Relaxed surfaces of Bi2MoV2WO14 (P-1)

Miller indices refer to the conventional cell with roughly a = 5.2 Å, b = 5.1 Å, c = 19.5 Å, alpha = 88.3°, beta = 92.5°, gamma = 90.1°. A slab's termination, or an adsorbate's site, needn't be the most stable one. Unless it was free, the lattice is the bulk crystal's, which may come from another functional.

A (001) slab (4 Bi, 2 Mo, 28 O, 4 V and 2 W atoms), relaxed in r2SCAN+rVV10:
40
Lattice="5.0123 0 0 0.0313 5.1721 0 0 0 33.1413" pbc="T T F"
O 2.699 2.649 7.37
O 4.228 5.065 7.359
O 1.314 0.866 8.825
V 2.26 2.437 8.844
W 4.794 5.073 8.941
O 0.793 3.425 9.078
O 3.81 1.397 9.663
O 3.318 3.894 9.787
O 0.47 4.827 11.247
O 1.928 1.948 11.509
Bi 4.04 2.871 11.489
V 1.517 0.463 12.241
O 2.944 4.679 12.715
O 0.555 0.903 13.618
O 0.33 3.444 14.071
O 2.887 1.987 14.26
Bi 3.961 0.014 14.845
Mo 1.411 2.524 15.125
O 0.495 1.318 16.118
O 2.041 3.825 16.143
O 3.002 1.347 16.998
O 4.548 3.854 17.024
Mo 3.632 2.648 18.016
Bi 1.082 5.158 18.296
O 2.157 3.185 18.881
O 4.713 1.729 19.07
O 4.488 4.27 19.524
O 2.099 0.493 20.426
V 3.526 4.709 20.9
O 3.116 3.224 21.633
Bi 1.003 2.301 21.652
O 4.574 0.345 21.894
O 1.726 1.278 23.355
O 1.233 3.776 23.478
O 4.25 1.747 24.063
W 0.25 0.099 24.2
V 2.784 2.736 24.298
O 3.729 4.306 24.316
O 0.815 0.107 25.782
O 2.344 2.524 25.771

A (001) slab (8 Bi, 4 Mo, 56 O, 8 V and 4 W atoms), relaxed in r2SCAN+rVV10 with the first 44 atoms held:
80
Lattice="5.0123 0 0 0.0313 5.1721 0 0 0 52.8067" pbc="T T F"
O 0.496 1.32 16.118
O 2.039 3.826 16.139
O 3.005 1.346 17.002
O 4.547 3.852 17.023
Mo 3.636 2.647 18.019
Bi 1.086 5.159 18.293
O 2.161 3.187 18.882
O 4.719 1.728 19.073
O 4.494 4.269 19.523
O 2.102 0.492 20.418
V 3.53 4.712 20.897
Bi 1.007 2.309 21.639
O 3.126 3.226 21.631
O 4.571 0.357 21.891
O 1.723 1.285 23.345
O 1.233 3.784 23.455
O 4.241 1.739 24.079
W 0.251 0.105 24.193
V 2.781 2.746 24.285
O 3.736 4.303 24.295
O 0.834 0.096 25.771
O 2.309 2.56 25.753
O 4.823 2.721 27.035
O 3.349 0.257 27.054
V 2.877 0.071 28.522
O 1.953 3.687 28.512
W 0.394 2.712 28.614
O 1.417 1.078 28.728
O 4.455 4.205 29.352
O 3.934 1.532 29.462
O 1.086 2.46 30.916
Bi 4.65 0.508 31.167
O 2.563 4.763 31.175
V 2.158 3.277 31.909
O 3.556 2.325 32.388
O 1.194 3.72 33.283
O 0.938 1.089 33.734
O 3.528 4.802 33.925
Bi 4.602 2.83 34.513
Mo 2.021 0.17 34.788
O 2.653 1.471 35.804
O 1.141 4.137 35.784
O 0.149 1.497 36.688
O 3.65 4.163 36.668
O 2.693 2.65 7.375
O 4.226 5.063 7.361
O 1.311 0.865 8.829
V 2.256 2.436 8.848
W 4.79 5.073 8.943
O 0.788 3.423 9.086
O 3.806 1.395 9.665
O 3.313 3.893 9.79
O 0.468 4.828 11.251
O 1.928 1.946 11.512
Bi 4.041 2.872 11.493
V 1.517 0.462 12.244
O 2.944 4.676 12.719
O 0.556 0.902 13.621
O 0.329 3.443 14.067
O 2.888 1.984 14.262
Bi 3.962 0.012 14.847
Mo 1.41 2.524 15.122
Mo 4.247 0.293 37.685
Bi 1.696 2.805 37.959
O 2.77 0.833 38.545
O 0.348 4.547 38.74
O 0.089 1.915 39.186
O 2.745 3.313 40.088
V 4.14 2.356 40.562
O 3.729 0.872 41.295
Bi 1.648 5.117 41.314
O 0.208 3.162 41.556
O 2.375 4.096 43.016
O 1.851 1.422 43.142
O 4.9 4.566 43.72
W 0.899 2.917 43.863
V 3.402 0.381 43.958
O 4.346 1.952 43.977
O 2.964 0.168 45.432
O 1.462 2.926 45.446
